Relaxed surfaces of Gd16Si8O39 (P1)

Miller indices refer to the conventional cell with roughly a = 9.6 Å, b = 9.8 Å, c = 9.8 Å, alpha = 92.6°, beta = 73.2°, gamma = 73.2°. A slab's termination, or an adsorbate's site, needn't be the most stable one. Unless it was free, the lattice is the bulk crystal's, which may come from another functional.

A (100) slab (32 Gd, 78 O and 16 Si atoms), relaxed in r2SCAN with the first 55 atoms held:
126
Lattice="9.7692 0 0 0.5283 9.7677 0 0 0 31.1495" pbc="T T F"
O 4.357 1.917 12.211
O 0.535 3.344 12.213
O 6.656 4.505 12.223
O 3.203 5.478 12.2
O 9.507 6.8 12.205
O 5.664 8.202 12.232
O 2.019 9.403 12.248
O 7.92 0.563 12.283
Si 3.975 1.806 13.8
O 2.332 1.926 13.781
O 7.981 2.635 13.775
Si 3.329 5.85 13.79
Si 9.107 6.71 13.794
O 7.465 6.817 13.762
O 3.29 7.5 13.778
Si 8.042 0.994 13.863
O 4.167 0.308 14.399
O 9.282 5.222 14.42
O 4.818 5.599 14.387
Gd 0.531 3.149 14.541
O 9.511 0.786 14.573
Gd 6.891 4.505 14.576
Gd 5.621 7.919 14.574
Gd 2.295 9.404 14.586
O 4.753 2.859 14.711
O 2.25 5.12 14.715
O 9.868 7.775 14.708
O 6.954 0.274 14.786
O 8.783 3.736 16.384
O 6.3 6 16.373
O 4.155 8.597 16.364
Gd 5.41 0.919 16.538
Gd 4.113 4.325 16.535
Gd 9.211 9.178 16.541
Gd 0.772 5.751 16.569
O 6.219 3.249 16.703
O 1.757 3.651 16.711
O 1.588 8.262 16.697
O 6.893 8.528 16.712
Si 1.889 2.04 17.173
O 3.595 2.071 17.305
Si 7.705 3.003 17.309
O 3.05 6.259 17.309
Si 7.067 7.028 17.319
Si 3.057 7.908 17.297
O 7.754 1.355 17.356
O 8.711 6.909 17.351
O 1.544 2.003 18.841
O 5.378 0.635 18.871
O 7.822 3.392 18.898
O 4.393 4.373 18.871
O 0.751 5.54 18.901
O 6.675 6.923 18.904
O 3.207 8.265 18.89
O 9.533 9.206 18.905
O 8.092 1.11 7.894
O 3.938 1.687 7.914
O 1.004 1.903 7.888
O 3.508 5.872 7.879
O 9.154 6.637 7.927
O 6.18 6.767 7.9
O 3.474 8.826 7.892
Gd 6.244 2.299 8.137
Gd 2.575 3.497 8.073
Gd 1.77 7.312 8.086
Gd 7.776 8.337 8.09
Si 8.993 5.011 8.424
Si 9.601 1.041 8.546
Si 5.011 5.885 8.54
Si 3.853 0.172 8.57
O 5.207 4.226 8.641
O 10.259 9.15 8.627
O 0.948 4.917 8.653
O 6.046 9.752 8.67
O 3.501 0.174 10.211
O 9.625 1.382 10.195
O 2.709 3.484 10.239
O 8.641 5.022 10.157
O 5.004 6.242 10.188
O 6.359 2.318 10.278
O 1.751 7.261 10.257
O 7.841 8.394 10.27
Gd 4.804 3.971 11.01
Gd 1.141 5.156 10.952
Gd 9.962 8.854 10.998
Gd 5.802 0.237 11.062
Gd 1.981 1.701 11.434
Gd 8.217 2.972 11.431
Gd 7.146 6.555 11.41
Gd 3.573 7.845 11.441
Gd 3.877 2.28 19.624
Gd 7.456 1.01 19.693
Gd 2.845 5.904 19.681
Gd 9.064 7.161 19.717
Gd 1.089 0.018 20.098
Gd 9.888 3.702 20.095
Gd 6.229 4.883 20.127
Gd 5.255 8.606 20.127
O 3.208 0.489 20.853
O 9.296 1.629 20.853
O 6.043 2.593 20.926
O 2.41 3.768 20.905
O 8.343 5.351 20.863
O 4.671 6.517 20.866
O 1.441 7.482 20.92
O 7.55 8.661 20.931
O 0.396 4.027 22.434
O 1.29 9.51 22.445
O 5.905 4.621 22.461
O 5.542 8.909 22.464
Si 6.06 2.963 22.571
Si 2.039 3.782 22.553
Si 1.445 7.855 22.564
Si 7.187 8.664 22.579
Gd 3.307 0.519 23.028
Gd 9.262 1.525 23.029
Gd 8.452 5.385 23.033
Gd 4.636 6.411 23.038
O 7.588 0.019 23.232
O 4.899 2.1 23.245
O 1.945 2.281 23.219
O 7.573 2.975 23.223
O 2.961 4.908 23.208
O 10.037 6.99 23.21
O 7.097 7.156 23.23
O 2.947 7.864 23.233

A (011) slab (32 Gd, 78 O and 16 Si atoms), relaxed in r2SCAN with the first 57 atoms held:
126
Lattice="9.5301 0 0 0.065 14.193 0 0 0 26.87" pbc="T T F"
O 8.215 6.12 11.12
O 5.809 7.392 11.12
O 8.245 13.221 11.134
O 3.646 1.64 11.243
O 3.701 8.734 11.284
O 8.326 2.683 11.391
O 8.339 9.79 11.421
Gd 3.682 6.05 11.593
Gd 3.725 13.118 11.594
Gd 0.239 4.435 11.689
Gd 0.276 11.521 11.659
Si 2.924 2.928 11.849
Si 2.973 10.026 11.87
Si 6.862 13.581 11.936
Si 6.854 6.479 11.963
Gd 9.521 0.875 12.155
Gd 6.145 2.533 12.231
Gd 9.559 7.981 12.154
Gd 6.138 9.581 12.221
O 1.473 6.231 12.42
O 1.52 13.33 12.39
O 6.093 5.196 12.536
O 6.112 12.314 12.555
O 1.563 2.582 12.698
O 3.995 3.82 12.681
O 1.601 9.679 12.694
O 4.027 10.913 12.732
O 7.306 0.526 13.016
O 7.411 7.575 13.061
O 3.826 6.546 13.842
O 3.848 13.706 13.809
O 7.19 3.259 14.176
O 0.039 4.537 14.248
O 7.221 10.369 14.172
O 0.113 11.622 14.187
O 5.066 1.9 14.341
O 5.175 8.91 14.339
O 0.148 0.839 14.455
O 0.226 7.975 14.469
Gd 5.022 4.504 14.638
Gd 1.635 6.195 14.729
Gd 5.102 11.722 14.663
Gd 1.685 13.31 14.719
Si 4.306 0.618 14.918
Si 4.422 7.628 14.927
Si 8.279 11.27 15.019
Si 8.137 4.267 15.13
Gd 1.324 2.675 15.219
Gd 1.467 9.751 15.211
Gd 7.488 1.085 15.279
Gd 7.522 8.239 15.265
O 2.844 4.376 15.477
O 2.897 11.505 15.473
O 7.514 12.538 15.61
O 2.937 0.972 15.744
O 5.546 6.7 15.691
O 5.411 13.898 15.769
O 0.908 6.497 7.728
O 0.996 13.541 7.766
O 4.382 3.407 8.051
O 6.967 4.475 8.22
O 2.081 9.06 8.221
O 4.373 10.518 8.189
O 2.278 1.856 8.315
O 6.938 11.611 8.333
O 6.925 7.911 8.446
O 6.932 0.852 8.466
Gd 2.239 11.374 8.545
Gd 2.28 4.448 8.595
Gd 8.36 6.218 8.714
Si 1.495 7.655 8.749
Gd 8.392 13.302 8.723
Si 1.584 0.472 8.781
Si 5.502 4.219 8.9
Gd 4.666 1.253 9.119
Si 5.435 11.429 9.098
Gd 8.111 2.598 9.178
Gd 4.777 8.267 9.154
Gd 8.058 9.724 9.189
O 0.137 4.301 9.35
O 0.113 11.383 9.374
O 4.788 5.51 9.513
O 2.66 6.807 9.537
O 2.863 13.783 9.501
O 0.263 0.855 9.73
O 0.178 7.982 9.709
O 5.918 3.053 10.027
O 5.948 10.066 10.058
O 2.419 4.069 10.767
O 2.458 11.138 10.765
O 5.721 0.252 11.068
O 3.09 8.061 15.782
O 8.724 2.983 16.147
O 8.804 10.158 16.137
O 5.212 4.086 16.856
O 5.263 11.192 16.85
O 1.507 6.268 17.127
O 1.515 13.362 17.131
O 8.404 6.996 17.245
O 6.354 1.61 17.36
O 6.443 8.727 17.364
O 1.551 2.781 17.505
O 1.62 9.879 17.483
O 8.41 0.057 17.556
Gd 3.029 4.503 17.702
Gd 6.34 5.99 17.717
Gd 3.087 11.617 17.709
Gd 6.386 13.152 17.711
Si 5.696 2.938 17.974
Si 5.754 10.051 17.966
Si 0.166 6.468 18.097
Gd 2.827 0.926 18.157
Gd 2.83 8.027 18.159
Si 0.275 13.582 18.227
Gd 8.988 2.814 18.356
O 4.226 6.304 18.41
Gd 9.049 9.977 18.37
O 4.263 13.389 18.447
O 4.248 2.67 18.697
O 6.844 3.805 18.749
O 4.303 9.75 18.679
O 6.903 10.928 18.738
O 9.46 5.002 18.757
O 0.057 12.086 18.839
O 0.636 7.757 19.025
O 0.808 0.601 19.173
